Relaxed structures: amorphous B77C23 at 2.523 g/cm³

A learned potential made each cell by melting and quenching, and DFT then relaxed it at 0 K.

A cell of the glass, at a fixed density (B76C23), relaxed in r2SCAN+rVV10:
99
Lattice="8.9733 0 0 0 8.9733 0 0 0 8.9733" pbc="T T T"
B 2.614 6.218 0
B 2.408 8.675 0.109
C 5.178 7.175 0.367
B 5.516 0.826 0.642
B 7.051 1.885 0.607
B 4.731 4.267 0.945
B 4.194 6.006 0.855
C 8.452 1.079 0.97
B 6.694 3.786 0.95
B 8.277 8.283 1.018
B 0.382 4.677 1.099
C 7.718 5.071 1.064
C 3.999 1.058 1.303
B 1.22 6.191 1.324
B 1.191 3.122 1.383
B 5.769 8.089 1.513
C 3.083 8.818 1.535
B 6.961 0.463 1.619
B 3.284 3.318 1.669
B 2.784 6.195 1.938
C 0.099 7.307 1.967
C 0.305 1.903 2.073
B 2.021 4.527 2.348
B 3.934 4.937 2.293
B 8.371 5.891 2.256
C 3.867 2.042 2.509
B 6.644 3.034 2.497
B 3.568 7.661 2.52
C 6.816 1.411 2.897
C 5.122 7.779 2.964
B 2.348 8.862 3.029
B 8.141 2.37 3.091
B 5.254 2.284 3.244
B 0.663 8.155 3.213
B 1.094 1.099 3.254
C 4.829 5.111 3.645
B 2.188 7.221 3.561
B 2.851 1.448 3.666
B 7.704 3.809 3.841
B 8.764 5.116 3.79
B 5.689 6.498 3.774
B 5.763 3.858 3.863
B 1.523 4.238 3.973
C 5.241 8.643 4.127
B 5.99 0.967 4.183
C 0.082 0.133 4.318
B 7.777 1.053 4.286
B 1.718 2.532 4.256
B 0.998 5.826 4.674
B 3.813 5.503 4.787
B 3.172 0.295 5.073
B 5.461 2.554 5.085
C 6.732 3.802 5.111
B 6.787 6.67 5.148
C 2.348 4.96 5.238
B 2.543 6.591 5.21
B 7.871 2.597 5.289
C 4.46 8.421 5.316
B 2.881 1.935 5.433
B 8.377 6.035 5.364
C 6.735 1.436 5.473
B 4.147 6.945 5.701
B 0.557 8.77 5.843
B 1.435 2.977 5.884
C 4.221 2.519 6.045
B 6.914 5.097 5.971
B 2.033 0.584 6.419
C 0.001 2.605 6.43
B 5.676 6.298 6.406
C 2.274 4.168 6.454
B 0.307 7.07 6.466
B 2.144 7.685 6.581
B 6.775 7.856 6.726
B 5.169 8.649 6.709
B 6.667 0.592 6.759
B 0.46 1.166 6.966
B 8.261 8.814 7.092
B 8.084 4.946 7.179
B 4.563 2.416 7.571
C 8.516 3.484 7.641
B 6.272 5.205 7.597
C 0.008 6.23 7.818
B 4.819 0.734 7.984
B 2.347 4.401 7.996
B 6.198 1.619 8.101
C 2.789 7.534 8.069
B 1.809 1.051 8.165
B 6.194 6.855 8.171
B 8.031 7.548 8.337
B 4.311 7.996 8.267
B 7.165 3.017 8.355
B 5.54 3.925 8.459
B 0.159 0.504 8.633
B 3.768 3.471 8.723
B 0.756 3.747 8.679
B 1.109 5.515 8.697
B 7.596 5.838 8.653
B 3.4 1.556 8.762
B 2.15 2.793 8.937

A cell of the glass, at a fixed density (B78C23), relaxed in r2SCAN+rVV10:
101
Lattice="9.0318 0 0 0 9.0318 0 0 0 9.0318" pbc="T T T"
C 5.532 4.951 0.072
B 0.626 8.074 0.105
B 2.828 0.243 0.234
C 8.769 4.123 0.33
B 1.257 4.292 0.325
B 8.196 7.034 0.31
B 4.614 8.991 0.307
B 0.568 2.639 0.396
B 8.23 8.847 0.425
B 4.667 6.169 0.518
C 3.803 2.936 0.673
B 1.788 5.894 0.7
B 2.29 3.139 1.092
B 6.575 2.523 1.153
B 6.2 4.268 1.337
B 0.621 6.865 1.256
B 5.425 7.635 1.358
B 7.083 7.742 1.355
B 3.233 5.825 1.527
C 1.948 0.54 1.616
B 4.961 3.05 1.729
B 7.927 4.357 1.659
B 0.641 8.724 1.706
B 1.276 1.982 1.911
B 8.132 6.269 1.872
B 2.019 4.661 1.972
B 7.902 0.173 2.112
B 4.78 0.081 2.189
B 4.704 6.038 2.268
B 5.601 1.577 2.414
C 7.272 1.563 2.461
B 8.47 2.571 2.459
B 3.079 0.021 2.552
C 5.261 4.558 2.605
B 2.301 3.063 2.866
B 0.247 7.013 2.998
C 7.688 7.574 2.961
B 5.237 7.4 3.142
B 8.649 4.035 3.309
B 8.927 8.65 3.307
B 1.382 4.39 3.526
B 3.608 6.666 3.508
C 2.694 7.971 3.527
B 4.858 2.574 3.578
B 0.785 2.709 3.597
C 3.329 2.372 3.847
C 5.374 4.019 3.861
B 6.322 1.264 3.961
C 6.603 7.318 3.975
B 1.285 7.913 4.084
B 4.099 8.309 4.058
B 5.843 8.666 4.308
B 0.846 6.339 4.548
B 7.801 4.403 4.737
C 3.28 5.773 4.79
B 0.402 0.354 4.851
C 2.689 1.73 4.875
C 1.132 1.849 4.932
C 1.987 5.157 4.887
B 6.072 4.53 5.092
B 6.866 6.275 5.16
B 8.584 5.743 5.395
C 6.698 1.653 5.534
B 7.811 0.597 5.593
B 4.652 8.71 5.637
B 1.138 8.033 5.729
B 6.996 3.19 5.808
B 3.469 0.976 5.989
C 4.013 5.948 6.094
C 5.568 5.688 6.154
B 0.783 2.584 6.313
B 5.403 0.976 6.401
B 8.72 4.045 6.365
B 1.526 4.643 6.382
B 8.108 6.992 6.429
C 8.645 8.545 6.355
B 3.754 7.525 6.591
B 5.696 4.019 6.657
C 2.316 8.204 6.668
B 3.338 4.791 7.023
B 6.418 6.848 7.011
C 4.267 3.565 7.143
B 0.128 5.588 7.103
B 4.111 1.999 7.257
B 5.318 8.235 7.252
B 7.024 3.448 7.647
B 2.582 1.183 7.742
B 9.004 0.127 7.831
B 0.8 1.738 7.799
B 6.434 5.175 7.897
C 8.159 4.552 8.034
B 1.904 5.247 8.003
B 7.797 6.266 7.985
B 1.796 8.683 8.021
B 5.516 1.147 8.161
B 4.009 7.656 8.498
B 8.279 1.474 8.613
C 6.833 2.142 8.593
B 4.395 3.946 8.7
B 3.133 6.238 8.809
B 3.935 1.553 8.925

A cell of the glass, at a fixed density (B76C23), relaxed in r2SCAN+rVV10:
99
Lattice="8.9733 0 0 0 8.9733 0 0 0 8.9733" pbc="T T T"
B 7.135 7.364 0.201
B 5.409 7.556 0.278
B 3.23 8.471 0.282
B 4.167 5.726 0.354
C 8.794 3.011 0.481
B 0.624 4.449 0.534
C 4.693 8.953 0.548
C 4.856 2.595 0.603
B 5.786 3.954 0.557
B 0.754 7.476 0.611
C 8.393 8.391 0.564
B 6.445 2.193 0.739
B 2.556 7.257 1.22
C 3.189 5.824 1.442
C 2.488 1.591 1.46
B 3.928 2.292 1.846
B 6.025 6.633 1.826
B 8.517 0.393 1.86
B 3.822 0.502 1.867
B 8.722 2.227 1.931
B 5.957 4.864 1.961
B 0.219 5.419 1.971
B 2.067 4.817 2.062
B 7.193 1.594 2.176
B 1.317 7.254 2.335
B 1.174 1.25 2.371
B 7.486 5.678 2.474
B 4.493 5.844 2.471
B 2.43 3.186 2.554
B 2.554 8.447 2.889
C 1.266 5.775 3.029
B 0.613 8.609 2.957
B 4.857 1.502 3.341
C 4.031 3.109 3.342
B 6.896 7.22 3.275
B 5.133 7.278 3.292
B 7.897 8.531 3.289
B 7.603 2.863 3.391
B 6.781 4.333 3.4
B 5.002 4.411 3.389
B 4.208 8.688 3.408
C 6.41 1.505 3.53
B 1.113 2.327 3.696
B 1.455 0.627 4.147
C 7.326 5.817 4.233
B 2.639 3.074 4.303
B 4.524 5.882 4.323
C 8.84 2.947 4.456
B 0.145 8.439 4.52
B 1.325 5.754 4.566
B 2.898 8.703 4.61
C 4.273 0.694 4.804
B 5.995 6.8 4.759
B 4.097 2.407 4.906
B 6.022 4.976 4.855
B 6.692 1.104 5.001
B 0.426 4.236 5.194
B 8.608 5.768 5.233
B 2.721 1.398 5.348
B 2.2 4.367 5.256
C 0.523 7.136 5.338
B 3.08 5.795 5.366
B 7.995 2.116 5.541
B 8.286 0.428 5.552
B 2.468 7.407 5.592
C 5.435 0.413 5.807
B 5.928 7.917 6.075
B 4.905 3.148 6.286
C 6.169 4.249 6.289
B 6.65 2.677 6.431
B 1.325 3.881 6.677
B 8.793 4.667 6.738
C 0.578 7.663 6.772
B 2.799 4.72 6.863
C 8.645 8.81 6.894
B 5.457 1.517 6.994
B 8.634 1.501 7.134
B 3.034 6.504 7.116
B 2.74 1.434 7.175
B 2.143 7.949 7.222
B 1.378 2.42 7.349
B 7.413 4.093 7.437
B 8.753 6.208 7.398
C 4.015 3.926 7.482
B 6.102 5.407 7.539
B 6.16 7.283 7.611
B 4.151 2.446 7.938
B 1.111 5.04 7.937
B 4.652 6.49 7.91
C 2.578 0.172 8.046
B 6.92 1.699 8.023
C 7.358 6.273 8.067
B 1.276 6.823 8.088
B 8.343 0.437 8.351
C 4.896 4.791 8.379
C 0.459 1.9 8.559
B 5.266 1.223 8.783
C 7.34 3.237 8.816
B 1.948 1.416 8.857

A cell of the glass, at a fixed density (B78C23), relaxed in r2SCAN+rVV10:
101
Lattice="9.0318 0 0 0 9.0318 0 0 0 9.0318" pbc="T T T"
C 2.261 2.126 0.034
B 3.268 3.328 0.026
B 7.795 1.696 0.148
B 5.326 6.208 0.126
B 6.024 1.623 0.205
C 8.701 3.046 0.196
B 5.155 3.116 0.151
B 3.479 6.119 0.2
B 2.543 7.56 0.257
B 6.323 7.696 0.349
B 8.127 7.868 0.285
B 8.776 6.223 0.446
C 6.276 4.46 0.552
B 0.954 2.217 0.905
B 7.728 4.025 0.976
B 2.798 4.717 0.997
B 0.977 7.285 0.989
B 8.446 0.373 1.055
B 2.973 1.315 1.067
C 3.177 8.816 1.076
B 5.664 0.12 1.203
B 6.981 1.115 1.703
B 4.041 3.75 1.682
B 4.274 5.585 1.685
B 7.195 8.326 1.717
B 0.43 3.621 1.798
C 5.491 4.344 1.752
B 1.68 8.737 1.8
C 0.66 0.908 1.855
C 1.564 4.643 1.963
B 0.789 5.965 2.022
C 4.33 0.088 2.056
B 8.058 5.775 2.134
C 3.707 1.52 2.369
C 7.929 4.189 2.481
B 1.014 2.272 2.711
B 1.215 7.41 2.848
C 7.312 7.152 2.943
B 6.449 3.971 2.996
B 8.723 1.304 3.219
B 3.996 2.859 3.155
B 2.365 3.935 3.186
B 4.29 6.424 3.189
B 6.984 2.021 3.256
B 4.355 8.204 3.302
B 2.561 1.998 3.462
B 8.595 3.068 3.534
B 8.903 6.409 3.497
B 8.518 8.041 3.548
B 5.847 7.207 3.752
B 2.818 7.366 3.768
B 5.458 2.944 4.06
C 8.632 0.254 4.421
B 5.887 1.321 4.416
C 6.068 4.407 4.553
B 5.165 5.758 4.624
C 2.495 4.446 4.688
B 3.338 5.838 4.652
B 5.258 8.753 4.706
B 3.42 8.795 4.781
B 7.457 1.018 4.972
B 2.363 1.189 4.953
B 3.311 3.097 4.974
C 8.787 3.818 5.005
B 8.8 5.568 5.008
B 0.825 0.211 5.426
B 1.204 4.565 5.506
B 7.336 4.6 5.452
B 5.806 7.283 5.507
B 2.835 7.342 5.577
B 5.561 2.472 5.774
B 4.263 6.352 6.041
B 4.339 8.192 6.105
B 1.347 1.655 6.321
C 7.048 1.95 6.304
B 3.138 1.636 6.394
C 4.181 2.79 6.356
C 0.604 3.175 6.402
C 7.922 3.214 6.41
C 0.535 6.11 6.43
B 1.3 7.636 6.409
B 7.794 6.048 6.518
C 6.827 7.217 6.724
B 0.714 0.244 7.178
B 7.308 4.52 7.247
B 5.282 7.074 7.308
B 1.279 4.875 7.371
B 4.223 3.769 7.633
C 4.569 8.471 7.618
B 6.991 1.091 7.746
B 4.372 5.575 7.688
B 2.198 1.124 7.79
B 8.888 3.717 7.841
B 1.907 8.298 7.842
B 7.162 8.3 7.847
C 8.765 5.401 7.901
B 5.828 4.545 8.104
B 2.821 4.81 8.202
B 8.47 0.262 8.274
B 5.721 0.081 8.424
B 3.344 8.829 8.454

A cell of the glass, at a fixed density (B76C23), relaxed in r2SCAN+rVV10:
99
Lattice="8.9733 0 0 0 8.9733 0 0 0 8.9733" pbc="T T T"
B 4.321 2.964 0.22
B 3.205 5.34 0.244
C 0.194 6.949 0.184
B 3.292 7.143 0.21
C 4.636 4.534 0.293
C 7.987 4.502 0.442
B 0.373 5.291 0.382
B 5.019 7.533 0.473
B 7.728 7.648 0.476
B 7.257 2.002 0.794
B 5.541 1.932 0.977
B 8.227 0.461 1.095
C 2.056 7.748 1.171
C 4.689 0.591 1.327
B 1.826 4.938 1.279
B 1.924 2.027 1.481
B 5.462 5.147 1.563
B 7.261 5.163 1.642
B 8.037 3.374 1.669
B 0.928 6.441 1.674
B 2.744 6.376 1.729
B 4.921 3.457 1.781
B 1.99 0.119 2.049
B 4.961 6.67 2.041
C 5.489 8.339 1.96
B 7.178 8.28 2.012
B 7.845 6.667 2.118
B 0.505 0.949 2.15
B 6.581 2.51 2.217
B 3.467 1.078 2.252
B 1.843 3.671 2.34
C 0.448 2.739 2.428
B 3.398 2.854 2.403
B 6.438 4.164 2.799
B 0.102 6.38 3.229
B 3.674 6.384 3.244
B 5.061 7.686 3.384
B 7.819 7.63 3.539
B 1.116 0.135 3.605
B 2.879 0.153 3.578
B 0.154 1.699 3.663
C 2.817 3.828 3.719
B 6.561 1.892 3.762
B 3.697 1.742 3.887
B 1.147 3.834 4.073
C 3.6 5.085 4.138
C 0.39 7.811 4.186
C 3.647 7.853 4.172
C 0.293 5.15 4.281
C 6.431 4.415 4.42
C 5.17 1.851 4.565
B 6.486 7.312 4.556
B 1.144 6.41 4.664
B 7.977 1.768 4.839
B 2.118 1.124 4.892
B 2.507 2.881 5.007
B 4.956 4.797 4.998
B 5.043 8.128 5.037
B 7.94 4.977 5.138
B 2.723 6.114 5.061
B 0.816 2.502 5.192
B 5.574 3.192 5.321
B 7.263 3.249 5.426
B 8.325 8.098 5.371
B 5.133 0.743 5.597
B 3.232 7.816 5.802
C 8.023 0.58 5.918
B 7.485 6.685 5.852
C 2.481 0.188 6.213
B 5.867 7.089 6.153
B 4.623 3.978 6.523
B 4.798 5.713 6.54
C 3.364 6.445 6.51
B 3.133 3.13 6.612
C 8.206 3.923 6.627
C 0.422 2.862 6.754
B 8.311 5.563 6.866
B 3.584 1.043 7.033
B 8.934 1.318 7.025
B 7.01 0.401 7.111
B 6.275 3.22 7.061
B 5.22 0.549 7.324
B 1.458 0.096 7.389
C 6.107 8.158 7.353
B 6.46 6.121 7.56
C 1.609 3.228 7.791
B 0.721 6.097 7.831
B 2.53 6.249 7.789
B 5.508 4.638 7.868
B 7.286 4.513 7.979
B 6.304 1.833 8.133
B 3.097 2.26 8.153
B 1.756 4.726 8.444
B 1.58 7.682 8.445
B 0.557 0.994 8.543
B 7.876 1.079 8.532
C 6.348 7.347 8.613
B 4.553 1.156 8.767
C 1.675 2.061 8.878

A cell of the glass, at a fixed density (B78C23), relaxed in r2SCAN+rVV10:
101
Lattice="9.0318 0 0 0 9.0318 0 0 0 9.0318" pbc="T T T"
B 8.599 3.222 0.041
B 4.639 0.154 0.117
B 0.332 6.51 0.325
C 4.845 7.601 0.434
B 6.089 3.401 0.51
B 5.102 4.828 0.489
B 3.326 6.962 0.495
B 6.997 5.226 0.621
B 5.345 1.657 0.72
B 7.029 0.694 0.789
B 3.389 5.215 0.789
B 7.821 7.151 0.823
C 1.182 0.317 1.044
B 2.366 1.343 1.138
B 1.49 7.755 1.239
B 2.124 4.08 1.254
B 0.265 4.181 1.409
B 3.935 0.823 1.508
B 8.231 2.281 1.54
B 8.298 5.653 1.647
B 6.549 2.199 1.682
C 7.608 8.52 1.701
B 8.893 0.428 1.864
B 4.468 7.838 1.976
B 4.409 4.702 2.211
B 3.168 6.559 2.182
B 2.565 2.881 2.436
B 4.821 1.923 2.543
C 1.217 3.856 2.682
C 1.797 7.124 2.683
C 8.941 1.612 2.892
B 4.671 6.126 3.031
B 4.282 0.164 3.117
C 4.038 3.34 3.058
C 7.124 8.276 3.121
B 1.3 2.154 3.219
B 6.467 2.033 3.4
B 8.324 5.846 3.373
B 5.685 7.777 3.361
B 0.846 6.505 3.764
B 2.02 8.098 3.841
B 0.614 4.721 3.911
B 6.769 0.471 4.042
B 8.118 7.463 4.034
B 7.971 1.75 4.096
C 3.159 0.058 4.211
B 5.238 1.11 4.156
B 5.209 2.838 4.22
C 5.556 6.52 4.286
B 1.717 0.79 4.369
B 7.008 3.177 4.598
B 7.982 4.544 4.555
B 7.019 5.962 4.621
B 3.576 3.603 4.763
B 0.617 8.348 4.819
B 4.165 6.282 5.061
B 1.67 5.373 5.192
C 3.242 5.039 5.263
B 1.534 7.051 5.345
B 3.074 7.793 5.265
C 7.552 0.54 5.482
B 1.707 2.133 5.464
C 8.293 8.291 5.513
B 4.648 1.836 5.593
B 3.031 0.84 5.67
B 0.315 4.324 5.676
B 8.109 2.186 5.79
B 5.907 0.402 5.9
B 3.224 2.54 6.176
B 7.805 5.28 6.205
C 0.494 2.773 6.26
B 6.62 3.002 6.395
B 4.154 7.345 6.445
B 0.557 7.914 6.531
B 8.038 7.039 6.628
B 0.535 5.905 6.669
C 5.464 8.149 6.675
C 5.654 1.819 6.832
B 3.891 5.628 6.787
C 2.969 8.637 6.773
B 7.13 1.21 6.966
C 6.822 4.369 7.191
B 6.403 7.123 7.337
B 5.555 5.308 7.525
C 1.657 8.527 7.581
B 4.32 8.815 7.567
C 3.547 2.917 7.78
B 0.705 2.533 7.896
B 4.792 1.974 8.125
B 4.042 4.439 8.077
C 1.113 5.654 8.141
B 2.775 5.803 8.216
C 7.614 0.451 8.282
B 7.774 7.874 8.274
B 1.421 0.887 8.523
C 7.275 3.971 8.632
B 1.797 7.262 8.634
B 2.302 2.606 8.725
B 1.087 4.036 8.844
B 8.769 1.354 8.888
B 5.94 6.562 8.948
